Relaxed surfaces of NaO2 (Cmcm)

Miller indices refer to the conventional cell with roughly a = 4.0 Å, b = 8.9 Å, c = 4.0 Å. A slab's termination, or an adsorbate's site, needn't be the most stable one. Unless it was free, the lattice is the bulk crystal's, which may come from another functional.

A (111) slab (16 Na and 32 O atoms, net moment 2 μB), relaxed in r2SCAN:
48
Lattice="6.2955 0 0 -1.3096 8.3621 0 0 0 24.5779" pbc="T T F"
O -0.61 6.448 7.324
O 3.063 2.382 7.504
Na 1.517 4.108 7.998
Na 4.133 8.057 8.008
O 2.874 6.075 8.115
O 3.408 1.341 8.199
O 0.369 1.936 8.186
O -0.295 5.549 8.278
Na 4.861 3.476 8.587
Na 1.035 7.466 8.669
O 3.284 5.189 9.047
O 0.796 1.062 9.068
O 0.407 3.834 10.131
O 2.929 8.058 10.064
Na 5.17 5.683 10.581
Na 2.692 1.409 10.679
O 4.123 3.417 10.883
O 0.289 7.632 10.878
O 0.82 2.946 11.016
O 3.324 7.152 10.982
Na 2.27 4.967 11.221
Na 6.053 0.713 11.324
O 4.539 2.552 11.793
O 0.729 6.724 11.763
O 1.661 1.199 12.815
O 4.146 5.37 12.785
Na 2.632 7.21 13.254
Na 0.119 2.956 13.357
O 5.361 0.77 13.596
O 1.569 4.976 13.562
O 2.1 0.291 13.7
O 4.561 4.505 13.694
Na -0.302 6.513 13.899
Na 3.515 2.24 13.996
O 1.982 4.088 14.447
O 4.446 8.227 14.514
O 5.401 2.734 15.531
O 1.593 6.86 15.51
Na 1.354 0.457 15.909
Na 3.823 4.446 15.991
O 2.684 2.373 16.3
O 2.02 5.987 16.392
O -1.019 6.582 16.379
O 5.81 1.847 16.463
Na 0.872 3.815 16.579
Na 3.242 8.228 16.569
O -0.674 5.54 17.074
O 2.999 1.475 17.254

A (010) slab (12 Na and 24 O atoms), relaxed in r2SCAN:
36
Lattice="3.9968 0 0 0 7.9914 0 0 0 26.0142" pbc="T T F"
Na 2.998 3.989 7.498
Na 2.998 7.985 7.498
O 0.999 1.335 7.566
O 0.999 2.648 7.567
O 0.999 5.331 7.566
O 0.999 6.643 7.567
O 2.998 1.319 9.479
O 2.998 2.659 9.48
O 2.998 5.315 9.479
O 2.998 6.655 9.48
Na 0.999 3.988 9.756
Na 0.999 7.983 9.756
Na 2.998 1.985 11.832
Na 2.998 5.981 11.832
O 0.999 0.651 12.094
O 0.999 3.319 12.094
O 0.999 4.647 12.094
O 0.999 7.315 12.094
O 2.998 0.649 13.921
O 2.998 3.316 13.92
O 2.998 4.644 13.921
O 2.998 7.312 13.92
Na 0.999 1.983 14.182
Na 0.999 5.978 14.182
Na 2.998 3.976 16.258
Na 2.998 7.971 16.258
O 0.999 1.308 16.535
O 0.999 2.649 16.535
O 0.999 5.304 16.535
O 0.999 6.645 16.535
O 2.998 1.32 18.448
O 2.998 2.632 18.448
O 2.998 5.316 18.448
O 2.998 6.628 18.448
Na 0.999 3.974 18.516
Na 0.999 7.97 18.516

A (112) slab (12 Na and 24 O atoms), relaxed in r2SCAN:
36
Lattice="4.864 0 0 1.5893 8.3134 0 0 0 25.5523" pbc="T T F"
O 0.551 0.042 7.485
O 4.819 1.066 8.019
Na 2.359 1.436 8.193
Na 2.657 6.442 8.697
O 5.106 6.624 8.76
O 3.537 3.23 9.069
O 4.598 7.704 9.331
O 2.9 4.306 9.601
Na 5.317 4.51 9.963
Na 4.308 1.289 10.436
O 1.869 1.525 10.531
O 1.892 6.376 10.922
O 1.302 2.578 11.141
O 6.2 7.434 11.5
Na 3.763 7.768 11.669
Na 2.63 4.398 12.067
O 5.044 4.71 12.299
O 3.55 1.235 12.7
O 4.493 5.785 12.852
O 2.999 2.309 13.254
Na 0.548 2.621 13.485
Na 5.869 7.564 13.883
O 3.432 7.898 14.052
O 1.877 4.441 14.412
O 1.287 0.644 14.631
O 1.31 5.494 15.022
Na 3.734 5.73 15.117
Na 2.725 2.509 15.59
O 5.142 2.714 15.952
O 5.036 7.627 16.22
O 4.505 3.79 16.482
O 2.939 0.396 16.789
Na 0.522 0.576 16.855
Na 5.685 5.583 17.359
O 3.224 5.953 17.533
O 2.629 6.977 18.069

A (221) slab (28 Na and 56 O atoms, net moment 2 μB), relaxed in r2SCAN:
84
Lattice="9.3572 0 0 3.3545 9.1395 0 0 0 26.3807" pbc="T T F"
O 9.856 2.836 7.359
Na 9.026 0.683 7.546
O 3.811 4.079 7.543
O 11.547 7.63 7.622
O 5.101 8.821 7.67
Na 10.96 4.799 7.855
O 10.242 2.448 8.577
O 5.331 7.997 8.678
O 3.548 3.543 8.755
O 11.895 7.11 8.751
Na 2.846 1.21 9.092
Na 4.523 5.75 9.121
O 7.458 0.965 9.201
Na 5.657 2.48 9.164
O 9.342 5.605 9.243
Na 7.466 6.926 9.247
O 6.615 4.698 9.323
O 4.931 0.157 9.388
O 7.822 0.276 10.275
O 6.904 4.012 10.438
O 9.576 4.87 10.362
O 8.557 8.638 10.496
Na 8.806 2.562 10.564
Na 10.445 7.086 10.719
Na 3.934 8.268 10.796
O 4.105 2.231 10.944
Na 2.263 3.72 10.852
O 5.809 6.809 10.921
O 1.504 1.395 11.041
O 3.192 5.967 11.05
O 4.384 1.541 12.047
O 6.091 6.106 12.028
O 1.784 0.725 12.16
O 3.488 5.287 12.164
Na 5.384 3.79 12.323
Na 8.191 4.999 12.329
Na 6.495 0.413 12.383
Na 7.012 8.335 12.382
O 10.032 3.488 12.605
O 11.722 8.071 12.574
O 7.493 2.65 12.676
O 9.133 7.225 12.712
O 10.3 2.806 13.705
O 12.014 7.37 13.668
O 7.762 1.968 13.776
O 9.425 6.524 13.806
Na 1.941 5.043 13.998
Na 4.779 6.26 13.999
Na 0.246 0.457 14.051
Na 3.053 1.665 14.058
O 4.948 0.169 14.217
O 6.653 4.731 14.221
O 4.052 3.915 14.334
O 5.7 8.49 14.353
O 6.932 4.061 15.339
O 8.599 8.628 15.331
O 4.332 3.224 15.436
Na 6.173 1.736 15.529
O 5.982 7.787 15.46
Na 7.857 6.327 15.584
Na 10.703 7.509 15.662
Na 8.988 2.894 15.817
O 1.532 1.444 15.943
O 3.234 5.957 15.884
O 8.217 0.586 16.018
O 9.971 5.18 16.106
O 3.505 5.299 16.993
O 1.822 0.758 17.057
Na 4.325 7.669 17.134
O 11.805 8.99 17.138
Na 2.779 2.976 17.217
O 10.335 4.49 17.18
Na 5.59 4.246 17.289
Na 7.268 8.845 17.26
O 4.888 1.912 17.625
O 9.253 7.486 17.63
O 6.46 6.598 17.702
O 7.552 3.008 17.804
Na 6.833 0.657 18.526
O 6.69 5.775 18.71
O 4.625 1.377 18.838
Na 8.767 4.773 18.834
O 9.601 6.965 18.758
O 7.938 2.62 19.021

A (110) slab (8 Na and 16 O atoms), relaxed in r2SCAN:
24
Lattice="3.9968 0 0 0 4.864 0 0 0 28.447" pbc="T T F"
O 0.999 1.659 7.698
Na 0.999 4.042 7.712
O 2.998 3.548 8.537
O 0.999 1.246 8.943
O 2.998 2.97 9.757
Na 2.998 0.542 10.109
Na 0.999 2.653 11.064
O 0.999 0.217 11.415
O 2.998 1.886 12.185
O 0.999 4.531 12.624
O 2.998 1.337 13.392
Na 2.998 3.762 13.744
Na 0.999 1.007 14.704
O 0.999 3.433 15.056
O 2.998 0.238 15.825
O 0.999 2.883 16.263
O 2.998 4.551 17.033
Na 2.998 2.117 17.385
Na 0.999 4.226 18.339
O 0.999 1.799 18.691
O 2.998 3.523 19.505
O 0.999 1.222 19.911
Na 2.998 0.726 20.736
O 2.998 3.11 20.75

A (112) slab (12 Na and 24 O atoms, net moment 2 μB), relaxed in r2SCAN:
36
Lattice="4.864 0 0 1.5893 8.3134 0 0 0 24.876" pbc="T T F"
O 1.996 3.393 7.399
Na 4.391 3.356 7.535
O 0.389 0.054 8.045
O 1.459 4.492 7.99
O 4.555 1.076 8.465
Na 2.15 1.484 8.77
Na 2.516 6.291 9.041
O 4.968 6.63 9.321
O 3.6 3.169 9.714
O 4.452 7.673 9.899
O 3.025 4.261 10.282
Na 5.44 4.484 10.437
Na 4.257 1.282 10.97
O 1.818 1.514 11.085
O 1.845 6.361 11.417
O 1.302 2.609 11.672
O 6.149 7.405 11.993
Na 3.705 7.769 12.253
Na 2.7 4.368 12.623
O 5.12 4.732 12.883
O 3.514 1.215 13.204
O 4.56 5.776 13.459
O 2.998 2.309 13.791
Na 0.559 2.541 13.906
Na 5.829 7.652 14.439
O 3.38 7.876 14.594
O 1.953 4.463 14.977
O 1.216 0.654 15.162
O 1.438 5.507 15.555
Na 3.889 5.845 15.835
Na 2.666 2.339 16.106
O 5.124 2.747 16.411
O 4.427 3.769 16.831
O 4.947 7.645 16.886
Na 0.425 0.468 17.341
O 2.82 0.431 17.477

A (131) slab (24 Na and 48 O atoms, net moment 2 μB), relaxed in r2SCAN:
72
Lattice="7.4609 0 0 -1.0361 9.2996 0 0 0 27.5034" pbc="T T F"
O 0.711 2.906 7.587
O 3.908 7.654 7.609
Na 1.718 4.98 7.934
Na 6.088 0.349 8.021
O 6.987 2.571 8.102
O 2.781 7.154 8.1
O 3.643 4.189 9.2
O -0.544 8.757 9.151
Na 1.346 1.645 9.43
Na 4.69 6.356 9.386
O 4.72 1.561 9.47
O 0.507 6.078 9.47
Na 5.909 3.571 9.942
O 2.618 3.752 9.883
Na 1.581 8.093 9.927
O 5.839 8.379 9.854
O 3.627 1.107 10.042
O -0.619 5.728 10.138
O 0.44 2.852 11.218
O 3.66 7.488 11.254
Na 5.661 0.371 11.437
O 1.587 0.354 11.493
O 4.738 5.031 11.513
Na 1.301 5.07 11.459
O 6.821 2.423 11.884
O 2.599 7.094 11.932
Na 2.716 2.388 12.025
Na 6.032 7.04 11.976
O 3.674 4.624 12.177
O -0.532 9.252 12.17
O 4.686 1.627 13.267
O 0.466 6.299 13.306
Na 5.657 3.842 13.437
O 1.545 3.803 13.536
O 4.764 8.446 13.534
Na 1.361 8.519 13.487
O 3.629 1.238 13.969
Na 7.032 1.166 14.016
O -0.613 5.881 13.968
Na 2.736 5.843 14.067
O 0.466 3.385 14.197
O 3.707 8.058 14.237
O 1.464 0.432 15.334
O 4.719 5.061 15.326
Na 2.361 2.644 15.528
Na 5.677 7.297 15.478
O 5.794 2.591 15.572
O 1.571 7.261 15.619
O 0.381 0.031 16.01
Na -0.369 4.615 16.044
O 3.655 4.653 15.991
Na 3.768 0.014 16.066
O 4.733 2.197 16.249
O 0.492 6.833 16.285
O 1.551 3.956 17.366
O 4.766 8.577 17.461
O 2.554 1.306 17.649
Na 6.812 1.592 17.576
O 5.775 5.932 17.621
Na 2.484 6.113 17.561
O 0.425 3.607 18.033
O 3.673 8.123 18.033
Na 3.703 3.328 18.117
Na -0.414 8.04 18.073
O 4.75 5.496 18.303
O 1.476 0.927 18.352
O 5.612 2.531 19.403
O 1.406 7.113 19.401
Na 3.341 0.036 19.483
Na 6.675 4.704 19.57
O 4.485 2.031 19.894
O 0.221 6.778 19.916

A (001) slab (12 Na and 24 O atoms), relaxed in r2SCAN:
36
Lattice="4.864 0 0 1.5893 7.2896 0 0 0 24.812" pbc="T T F"
O 3.436 0.815 7.346
O 1.795 4.46 7.34
O 1.246 5.664 7.345
O 2.886 2.019 7.353
Na 1.017 0.451 7.456
Na 4.241 4.096 7.455
O 5.157 1.59 9.405
O 4.603 2.81 9.406
Na 2.142 3.158 9.408
O 3.52 5.235 9.404
O 2.966 6.455 9.406
Na 5.37 6.802 9.407
Na 1.055 0.475 11.396
O 3.475 0.835 11.408
O 2.928 2.043 11.408
Na 4.282 4.119 11.396
O 1.837 4.48 11.41
O 1.291 5.688 11.41
O 5.163 1.602 13.404
O 4.616 2.81 13.404
Na 2.172 3.17 13.416
O 3.525 5.247 13.402
O 2.979 6.454 13.402
Na 5.398 6.815 13.416
Na 1.084 0.487 15.404
O 3.488 0.835 15.406
O 2.933 2.055 15.408
Na 4.31 4.133 15.405
O 1.85 4.479 15.406
O 1.296 5.699 15.408
Na 2.21 3.194 17.356
Na 5.439 6.838 17.357
O 5.205 1.626 17.459
O 4.655 2.83 17.466
O 3.569 5.27 17.467
O 3.021 6.475 17.472
